Relaxed point defects in InAl3Sb4 (P-43m)

Each is one defect in a periodic cell, named by the atoms that it adds and removes. Nearby atoms may have rearranged, and its site needn't be the most stable one. Unless it was free, the lattice is the bulk crystal's, which may come from another functional.

One interstitial Al atom (Al37In12Sb48, charge +3), relaxed in r2SCAN+rVV10:
97
Lattice="6.2446 12.4892 6.2446 6.2446 6.2446 -12.4892 -6.2446 12.4892 -6.2446" pbc="T T T"
Al 0.013 15.599 -15.605
Sb 1.584 17.127 -14.073
Al 3.098 9.38 -12.476
In -0.007 12.505 -12.491
Al 3.115 15.6 -12.495
In -0.015 18.757 -12.482
Al 3.138 21.86 -12.395
Sb 4.627 10.916 -10.911
Sb 1.61 14.107 -10.877
Sb -1.611 17.131 -10.891
Sb 4.609 17.102 -10.863
Sb 1.607 20.33 -10.856
Sb 4.669 23.393 -10.865
Al -0.006 9.375 -9.367
Al 6.157 9.378 -9.378
Al 3.101 12.478 -9.372
Al -0.007 15.62 -9.388
Al 6.271 15.63 -9.351
Al 3.139 18.738 -9.345
Al 0.028 21.865 -9.345
Al 6.243 21.863 -9.335
Al 3.136 24.957 -9.336
Sb 4.612 7.859 -7.852
Sb 1.602 10.884 -7.858
Sb -1.605 14.104 -7.877
Sb 4.61 14.122 -7.899
Sb 1.63 17.087 -7.867
Sb 4.631 26.604 -7.86
Sb 7.818 10.925 -7.813
Sb 7.861 17.145 -7.842
Sb 4.627 20.357 -7.846
Sb 1.615 23.371 -7.829
Sb 7.849 23.385 -7.846
In 0.143 18.882 -6.374
Al 3.126 3.131 -6.252
In 0.002 6.26 -6.256
Al 3.103 9.374 -6.252
In 0.011 12.511 -6.262
Al -3.131 15.623 -6.33
Al -3.113 9.354 -6.233
Al 3.149 15.621 -6.22
Al 9.37 15.628 -6.248
In 6.252 18.757 -6.24
Al 3.134 21.866 -6.228
In 6.124 12.636 -6.111
Sb -1.581 10.883 -4.663
Sb -4.684 14.055 -4.683
Sb -1.559 17.174 -4.677
Sb 1.613 7.863 -4.636
Sb 4.631 10.842 -4.625
Sb 1.638 14.085 -4.642
Sb 7.911 14.116 -4.603
Sb 4.665 17.128 -4.636
Sb 10.871 17.116 -4.597
Sb 1.645 20.36 -4.581
Sb 7.855 20.361 -4.624
Sb 4.643 23.382 -4.633
Al 0.016 3.136 -3.15
Al 3.119 6.234 -3.145
Al -0.005 9.356 -3.13
Al -3.119 12.397 -3.121
Al 3.152 12.492 -3.112
Al -3.113 15.601 -3.126
Al 0.098 15.614 -3.11
Al 6.263 15.622 -3.114
Al 3.157 18.712 -3.112
Al 9.348 18.743 -3.123
Al -0.002 21.873 -3.124
Al 3.126 24.988 -3.143
Sb 1.583 4.67 -1.62
Sb -1.634 7.873 -1.636
Sb 4.595 7.877 -1.639
Sb 1.634 10.857 -1.642
Sb -1.554 14.05 -1.558
Sb 4.648 14.112 -1.621
Sb 1.629 17.148 -1.58
Sb 7.861 17.136 -1.606
Sb -1.59 20.37 -1.593
Sb 4.633 20.359 -1.616
Sb 1.653 23.358 -1.624
In -0.016 6.288 -0.02
Al 3.144 9.385 0.023
In 6.257 12.513 0.002
Al 3.157 15.617 -0.004
In 0.022 18.766 0.018
In 0.157 12.361 0.149
Sb 1.602 7.877 1.597
Sb 4.653 10.903 1.61
Sb 7.869 14.117 1.607
Sb 1.646 14.153 1.643
Sb 4.647 17.14 1.6
Sb 1.632 20.356 1.629
Al 3.13 6.332 3.127
Al 3.135 12.483 3.131
Al 3.124 18.715 3.121
Sb 4.614 14.167 4.609
In 6.1 12.363 6.094

Sb in place of one In atom (Al36In11Sb49, charge +2), relaxed in r2SCAN+rVV10:
96
Lattice="6.2446 12.4892 6.2446 6.2446 6.2446 -12.4892 -6.2446 12.4892 -6.2446" pbc="T T T"
Al 0.065 15.587 -15.584
Sb 1.611 17.124 -14.067
In 0.002 12.509 -12.481
Al -3.11 15.628 -12.49
Al 3.134 15.603 -12.472
In 0.003 18.747 -12.466
Al 3.12 21.85 -12.478
Al 3.094 9.394 -12.432
Sb 4.639 10.905 -10.884
Sb 1.616 14.106 -10.867
Sb -1.605 17.123 -10.877
Sb 4.633 17.13 -10.877
Sb 1.62 20.35 -10.864
Sb 4.637 23.364 -10.881
Sb 7.862 26.559 -10.868
Al -0.004 9.384 -9.353
Al -3.099 12.54 -9.387
Al 3.117 12.49 -9.355
Al 0.015 15.627 -9.366
Al 6.231 15.604 -9.374
Al 3.121 18.726 -9.36
Al 6.238 21.852 -9.361
Al 3.126 24.964 -9.371
Al 3.101 6.297 -9.343
Al 6.195 9.391 -9.343
Sb 1.615 10.876 -7.852
Sb 7.862 10.866 -7.858
Sb -1.592 14.108 -7.862
Sb 4.623 14.109 -7.861
Sb 7.825 17.125 -7.852
Sb 4.617 20.358 -7.862
Sb 10.825 20.391 -7.906
Sb 1.61 23.369 -7.858
Sb 7.85 23.364 -7.853
Sb 4.621 26.606 -7.879
Sb 4.629 7.864 -7.838
Sb 1.61 17.133 -7.84
In 6.246 12.5 -6.259
Al -3.096 15.635 -6.295
Al 9.345 15.589 -6.3
In 0.008 6.263 -6.242
Al -3.096 9.341 -6.176
Al 3.124 9.382 -6.229
In 0.026 12.502 -6.244
Al 3.121 15.612 -6.241
In -0.012 18.746 -6.245
In 6.217 18.745 -6.247
Al 3.113 21.858 -6.244
Sb 1.624 7.86 -4.629
Sb -1.575 10.88 -4.636
Sb 4.65 10.889 -4.637
Sb -4.588 14.131 -4.589
Sb 1.625 14.105 -4.624
Sb 7.874 14.11 -4.629
Sb -1.612 17.112 -4.63
Sb 4.631 17.125 -4.636
Sb 10.857 17.093 -4.606
Sb 1.615 20.355 -4.614
Sb 7.83 20.35 -4.629
Sb 4.621 23.371 -4.633
Al 0.053 3.15 -3.147
Al -3.105 6.229 -3.104
Al 3.136 6.245 -3.128
Al 0.019 9.358 -3.112
Al 6.247 9.368 -3.122
Al -3.087 12.422 -3.088
Al 3.13 12.481 -3.124
Al 0.01 15.606 -3.125
Al 6.243 15.614 -3.132
Al 3.118 18.719 -3.118
Al -0.055 21.834 -3.143
Sb 1.608 4.66 -1.606
Sb -1.619 7.871 -1.62
Sb 4.628 7.865 -1.621
Sb 1.616 10.883 -1.612
Sb -1.62 14.117 -1.62
Sb 4.627 14.114 -1.627
Sb 1.609 17.119 -1.608
Sb 7.857 17.126 -1.624
Sb -1.621 20.322 -1.621
Sb 4.609 20.361 -1.622
Sb 1.641 23.336 -1.631
Sb -0.003 0.016 -0.004
In 0.002 6.279 0
Al 3.117 9.358 -0.009
In 0 12.481 -0.002
In 6.244 12.501 -0.028
Al 3.128 15.608 -0.004
In -0.002 18.72 -0.002
Sb 1.62 7.869 1.621
Sb 4.639 10.882 1.58
Sb 1.617 14.114 1.618
Sb 7.858 14.106 1.589
Sb 4.636 17.12 1.605
Al 3.11 6.227 3.109
Al 3.091 12.423 3.092

Sb in place of one Al atom (Al35In12Sb49, charge +2), relaxed in r2SCAN+rVV10:
96
Lattice="6.2446 12.4892 6.2446 6.2446 6.2446 -12.4892 -6.2446 12.4892 -6.2446" pbc="T T T"
Al 3.165 18.686 -15.551
Sb 1.612 17.097 -14.094
Al 3.136 15.604 -12.472
In 0.072 18.688 -12.429
Al 3.171 21.796 -12.439
Sb 4.538 10.996 -11.009
Sb 1.603 14.105 -10.883
Sb 7.863 14.126 -10.866
Sb -1.62 17.115 -10.876
Sb 4.635 17.129 -10.881
Sb 4.647 23.388 -10.876
Sb 1.622 20.348 -10.84
Sb 6.242 9.376 -9.372
Al 0.005 15.614 -9.355
Al 6.246 15.631 -9.364
Al 6.246 21.842 -9.367
Al 3.118 24.964 -9.353
Al 6.247 28.079 -9.363
Al 3.08 12.52 -9.315
Al 3.135 18.716 -9.347
Al 0.006 21.858 -9.34
Sb 1.59 10.876 -7.853
Sb -1.618 14.096 -7.865
Sb 4.622 14.13 -7.868
Sb 7.855 17.129 -7.85
Sb 4.625 20.356 -7.86
Sb 7.842 23.384 -7.856
Sb 4.622 26.594 -7.861
Sb 4.55 7.752 -7.754
Sb 1.608 17.122 -7.847
Sb 1.61 23.369 -7.839
Sb 7.944 10.985 -7.735
Al 9.356 15.605 -6.251
Al -3.083 15.666 -6.279
In 6.231 18.734 -6.254
In 12.419 18.689 -6.305
In 0.012 18.755 -6.252
Al 9.319 21.794 -6.289
Al 3.086 9.42 -6.201
In 0.007 12.513 -6.234
In 6.176 12.554 -6.19
Al 3.118 15.622 -6.23
Al 3.122 21.852 -6.237
In 6.228 24.985 -6.242
Al 3.12 28.093 -6.243
Sb -1.606 10.883 -4.653
Sb -4.547 13.992 -4.734
Sb 1.609 7.849 -4.629
Sb 4.638 10.876 -4.609
Sb 1.625 14.103 -4.624
Sb 7.871 14.109 -4.613
Sb -1.586 17.125 -4.638
Sb 4.639 17.125 -4.634
Sb 10.883 17.097 -4.635
Sb 1.619 20.346 -4.625
Sb 7.839 20.347 -4.626
Sb 4.63 23.371 -4.636
Al 9.328 18.686 -3.177
Al -3.077 18.764 -3.172
Al 3.133 6.246 -3.12
Al 0.007 9.375 -3.12
Al 3.121 12.49 -3.105
Al 0.022 15.616 -3.119
Al 6.24 15.616 -3.117
Al 3.124 18.724 -3.124
Al 0.001 21.855 -3.133
Al 6.226 21.856 -3.122
Al 3.118 24.971 -3.128
Sb 1.605 4.631 -1.632
Sb -1.63 7.871 -1.633
Sb 4.624 7.861 -1.613
Sb 1.61 10.879 -1.608
Sb -1.596 14.108 -1.62
Sb 4.629 14.111 -1.614
Sb 1.617 17.125 -1.606
Sb 7.85 17.128 -1.593
Sb -1.609 20.354 -1.608
Sb 4.62 20.351 -1.619
Sb 1.619 23.359 -1.614
In 0.067 6.312 -0.056
Al 3.131 9.377 -0.003
In 0.01 12.487 0.007
In 6.238 12.498 -0.002
Al 3.122 15.608 0.002
In 0.016 18.742 -0.004
In 6.229 18.746 -0.003
Al 3.121 21.849 0.003
Sb 4.639 10.879 1.605
Sb 1.615 14.104 1.612
Sb 7.859 14.1 1.612
Sb 4.633 17.125 1.602
Sb 1.622 20.347 1.62
Al 3.113 12.47 3.105
Al 6.245 15.611 3.098
Al 3.126 18.719 3.117
Sb 4.621 14.107 4.593

One interstitial In atom (Al36In13Sb48, charge +3), relaxed in r2SCAN+rVV10:
97
Lattice="6.2446 12.4892 6.2446 6.2446 6.2446 -12.4892 -6.2446 12.4892 -6.2446" pbc="T T T"
Sb 1.581 20.428 -17.05
Al 0.001 15.614 -15.592
Al 3.137 18.732 -15.485
Sb 4.609 14.101 -14.105
Sb 1.589 17.113 -14.066
Sb 4.587 26.576 -14.078
In 6.254 12.521 -12.472
Al 3.146 15.629 -12.473
In 6.239 18.741 -12.456
In 0.017 18.758 -12.464
Al 3.125 21.857 -12.457
In 6.237 24.979 -12.487
Sb 4.614 10.897 -10.906
Sb 1.644 14.079 -10.9
Sb 7.86 14.115 -10.863
Sb -1.614 17.116 -10.887
Sb 4.637 17.127 -10.862
Sb 1.622 20.351 -10.854
Sb 7.851 20.364 -10.868
Sb 4.634 23.381 -10.871
Sb 7.832 26.582 -10.852
Al 0.14 15.712 -9.467
Al 9.344 12.478 -9.37
Al 6.246 15.617 -9.355
Al 3.137 18.739 -9.358
Al 9.334 18.73 -9.363
Al 0.008 21.865 -9.364
Al 6.237 21.865 -9.361
Al 3.123 24.986 -9.373
Al 6.119 9.462 -9.253
Al 3.134 12.494 -9.35
Sb 1.622 10.854 -7.875
Sb 4.635 14.106 -7.859
Sb -1.584 14.191 -7.929
Sb 4.623 20.367 -7.857
Sb 1.61 23.383 -7.866
Sb 7.848 23.375 -7.857
Sb 4.615 26.609 -7.867
Sb 4.597 7.836 -7.832
Sb 7.867 10.87 -7.841
Sb 1.634 17.146 -7.818
Sb 7.837 17.138 -7.845
In -0.007 18.763 -6.252
In 12.36 18.751 -6.262
Al 3.114 21.877 -6.262
In 6.243 25.008 -6.275
Al 3.13 9.381 -6.219
In -3.117 12.469 -6.243
In 0.128 12.505 -6.229
In 6.245 12.504 -6.242
Al 3.148 15.609 -6.239
Al 9.339 15.629 -6.242
Al -3.126 15.74 -6.24
In 6.227 18.757 -6.245
Al 9.342 21.863 -6.244
Sb 4.663 23.367 -4.669
Sb 1.646 7.825 -4.644
Sb 4.648 10.885 -4.637
Sb 1.638 14.14 -4.585
Sb 7.857 14.109 -4.63
Sb 4.639 17.131 -4.637
Sb 10.869 17.106 -4.609
Sb -1.58 17.154 -4.615
Sb 1.635 20.356 -4.633
Sb 7.86 20.352 -4.638
Sb -1.543 10.8 -4.541
Al -0.152 21.731 -3.244
Al 3.114 24.978 -3.247
Al -0.013 3.156 -3.143
Al 3.155 6.234 -3.106
Al 3.15 12.478 -3.118
Al 0.012 15.637 -3.097
Al 6.24 15.613 -3.127
Al 3.123 18.718 -3.123
Al 9.346 18.737 -3.125
Al 6.247 21.858 -3.145
Al 0.156 9.236 -2.988
Sb 1.555 23.293 -1.695
Sb 1.577 4.669 -1.627
Sb 4.631 7.877 -1.617
Sb 1.629 10.913 -1.577
Sb -1.587 14.136 -1.588
Sb 4.62 14.12 -1.619
Sb 1.617 17.144 -1.594
Sb 7.85 17.125 -1.621
Sb 4.651 20.343 -1.644
Al 3.126 9.354 0.01
In 6.246 12.503 -0.03
Al 3.117 15.61 0.005
Al 9.364 15.619 -0.018
In 6.248 18.734 -0.009
Al 3.127 21.742 0.007
Sb 4.617 10.92 1.589
Sb 7.826 14.137 1.594
Sb 4.625 17.145 1.587
Al 3.121 18.715 3.121
Sb 4.603 14.149 4.584

In in place of one Sb atom (Al36In13Sb47, charge -2), relaxed in r2SCAN+rVV10:
96
Lattice="6.2446 12.4892 6.2446 6.2446 6.2446 -12.4892 -6.2446 12.4892 -6.2446" pbc="T T T"
In 1.69 20.435 -17.038
Al 3.061 18.738 -15.664
Al -0.012 15.635 -15.616
Al 3.127 24.946 -15.605
Sb 4.635 14.098 -14.095
Sb 1.627 17.103 -14.09
Sb 4.608 20.318 -14.119
Al 3.158 9.365 -12.493
In 0.012 12.506 -12.492
In 6.248 12.465 -12.484
Al -3.121 15.611 -12.479
Al 3.121 15.602 -12.483
In -0.003 18.749 -12.536
In 6.243 18.778 -12.488
Al 3.116 21.858 -12.52
Sb 4.622 10.89 -10.851
Sb 1.625 14.109 -10.87
Sb 7.862 14.095 -10.867
Sb -1.595 17.14 -10.895
Sb 4.647 17.125 -10.887
Sb 1.613 20.349 -10.889
Sb 4.629 23.367 -10.894
Al 3.152 6.228 -9.369
Al 6.266 9.325 -9.399
Al 0.01 9.366 -9.366
Al 3.106 12.483 -9.365
Al 0.005 15.61 -9.388
Al 6.248 15.611 -9.36
Al 3.124 18.728 -9.377
Al 6.254 21.868 -9.373
Al 3.124 24.972 -9.365
Al -3.123 12.472 -9.341
Sb 4.597 7.895 -7.853
Sb -1.614 14.139 -7.889
Sb 4.62 14.108 -7.855
Sb 1.606 17.13 -7.862
Sb 4.634 20.355 -7.872
Sb 4.627 26.596 -7.863
Sb 1.592 10.893 -7.835
Sb 7.816 10.896 -7.843
Sb 7.863 17.122 -7.85
Sb 1.604 23.373 -7.849
Sb 7.863 23.368 -7.849
Al -3.126 9.389 -6.256
In 0.002 6.262 -6.236
Al 3.099 9.366 -6.233
In -0.052 12.504 -6.245
In 6.254 12.514 -6.225
Al -3.161 15.568 -6.219
Al 3.11 15.612 -6.24
Al 9.375 15.613 -6.22
In 0.017 18.757 -6.234
In 6.258 18.751 -6.244
Al 3.143 21.87 -6.244
In -6.103 12.623 -6.11
Sb -1.602 17.14 -4.673
Sb 10.897 17.142 -4.677
Sb 1.614 7.867 -4.615
Sb -1.607 10.861 -4.615
Sb 4.625 10.888 -4.636
Sb 1.594 14.104 -4.628
Sb 7.852 14.119 -4.605
Sb 4.64 17.128 -4.642
Sb 1.64 20.363 -4.638
Sb 7.877 20.35 -4.628
Sb 4.648 23.381 -4.636
Al -0.006 3.121 -3.089
Al -3.121 6.246 -3.123
Al 3.119 6.24 -3.135
Al -0.001 9.36 -3.121
Al 6.244 9.369 -3.129
Al 3.109 12.485 -3.118
Al -0.039 15.612 -3.124
Al 6.244 15.626 -3.102
Al 3.123 18.726 -3.12
Al 0.022 21.856 -3.117
Sb 1.636 4.645 -1.621
Sb 4.63 7.863 -1.621
Sb 1.599 10.882 -1.596
Sb 4.618 14.111 -1.61
Sb 1.594 17.121 -1.616
Sb 7.857 17.136 -1.599
Sb -1.626 20.356 -1.626
Sb 4.626 20.351 -1.618
Sb 1.57 23.382 -1.597
Al 3.123 9.366 0.006
In 6.245 12.507 0.013
Al 3.114 15.623 0.01
In -0.002 18.753 -0.002
Sb 4.639 10.878 1.615
Sb 1.629 14.1 1.63
Sb 7.861 14.106 1.631
Sb 4.642 17.125 1.613
Sb 1.614 20.359 1.615
Al 3.141 12.499 3.141
Sb 4.653 14.065 4.652

Al in place of one Sb atom (Al37In12Sb47, charge -2), relaxed in r2SCAN+rVV10:
96
Lattice="6.2446 12.4892 6.2446 6.2446 6.2446 -12.4892 -6.2446 12.4892 -6.2446" pbc="T T T"
Al 1.668 20.413 -17.061
Al 3.021 18.786 -15.705
Al -0.013 15.638 -15.613
Al 3.128 24.948 -15.6
Sb 4.634 14.102 -14.096
Sb 1.63 17.118 -14.105
Sb 4.6 20.321 -14.127
Sb 4.621 26.602 -14.111
Al 3.161 9.365 -12.492
In 0.009 12.503 -12.489
In 6.244 12.465 -12.486
Al -3.122 15.611 -12.476
Al 3.115 15.611 -12.489
In -0.006 18.742 -12.534
In 6.235 18.778 -12.492
Al 3.118 21.858 -12.517
In 6.244 24.998 -12.487
Sb 1.623 14.109 -10.868
Sb 7.861 14.093 -10.867
Sb -1.597 17.137 -10.888
Sb 4.645 17.125 -10.885
Sb 1.61 20.346 -10.889
Sb 7.873 20.341 -10.858
Sb 4.63 23.366 -10.891
Sb 7.859 26.606 -10.872
Sb 4.64 10.876 -10.848
Al 3.155 6.228 -9.367
Al 6.313 9.282 -9.442
Al 0.011 9.364 -9.364
Al 3.117 12.476 -9.37
Al -0.003 15.604 -9.373
Al 6.249 15.611 -9.36
Al 3.122 18.728 -9.374
Al 6.254 21.866 -9.369
Al 3.126 24.972 -9.363
Al -3.122 12.472 -9.335
Al 9.392 18.744 -9.34
Sb 4.617 7.895 -7.868
Sb 7.82 10.881 -7.856
Sb -1.627 14.138 -7.867
Sb 4.621 14.106 -7.854
Sb 1.603 17.13 -7.857
Sb 4.632 20.354 -7.867
Sb 4.628 26.597 -7.86
Sb 1.598 10.89 -7.836
Sb 7.862 17.123 -7.848
Sb 1.604 23.373 -7.846
Sb 7.863 23.368 -7.846
Al -3.126 9.393 -6.253
In 0.002 6.26 -6.235
Al 3.113 9.36 -6.24
In -0.049 12.497 -6.246
In 6.261 12.505 -6.236
Al -3.202 15.525 -6.171
Al 3.111 15.611 -6.237
Al 9.384 15.622 -6.219
In 0.004 18.748 -6.226
In 6.259 18.752 -6.241
Al 3.137 21.866 -6.239
In -6.063 12.662 -6.068
Sb -1.617 17.126 -4.666
Sb 10.911 17.156 -4.678
Sb 1.617 7.867 -4.615
Sb -1.621 10.877 -4.611
Sb 4.629 10.889 -4.636
Sb 1.593 14.102 -4.627
Sb 7.859 14.117 -4.613
Sb 4.64 17.128 -4.639
Sb 1.629 20.361 -4.629
Sb 7.879 20.351 -4.626
Sb 4.645 23.378 -4.631
Al -0.006 3.121 -3.082
Al -3.122 6.246 -3.122
Al 3.113 6.232 -3.123
Al -0.007 9.368 -3.125
Al 6.245 9.367 -3.127
Al 3.11 12.484 -3.118
Al -0.038 15.614 -3.12
Al 6.247 15.622 -3.105
Al 3.122 18.727 -3.116
Al 0.022 21.866 -3.104
Sb 1.638 4.63 -1.601
Sb 4.628 7.862 -1.619
Sb 1.599 10.881 -1.595
Sb 4.62 14.11 -1.61
Sb 1.596 17.12 -1.612
Sb 7.858 17.135 -1.6
Sb 4.626 20.352 -1.615
Sb 1.568 23.399 -1.58
Al 3.122 9.366 0.01
In 6.246 12.508 0.017
Al 3.116 15.621 0.013
Sb 4.638 10.878 1.618
Sb 7.862 14.107 1.635
Sb 4.643 17.124 1.617
Sb 4.666 14.06 4.668
